Relaxed structures from a DFT study of the gas-phase reaction HfCl4 + cyclo[NHSiH2NHSiH2] → Hf(cyclo[NSiH2NHSiH2])Cl3 + HCl; second reactant: a molecular model of a silazane ring of two Si, surface modeled: silicon nitride

They can include metastable forms and fragments. Learned potentials proposed many of the starting structures.

A free molecule (3 Cl, 5 H, 1 Hf, 2 N and 2 Si atoms, singlet), relaxed in ωB97X-D3(BJ):
13
pbc="F F F"
Hf -0.013 -0.201 2.209
Cl 2.099 -1.134 2.57
Cl -0.264 1.912 3.181
Cl -1.767 -1.6 2.87
N -0.093 0.008 0.252
Si -1.169 0.578 -1.012
H -2.431 -0.199 -1.105
H -1.515 2.016 -0.885
N 0.051 0.188 -2.17
H 0.107 0.259 -3.169
Si 1.133 -0.384 -0.951
H 1.469 -1.828 -1.006
H 2.391 0.385 -0.786
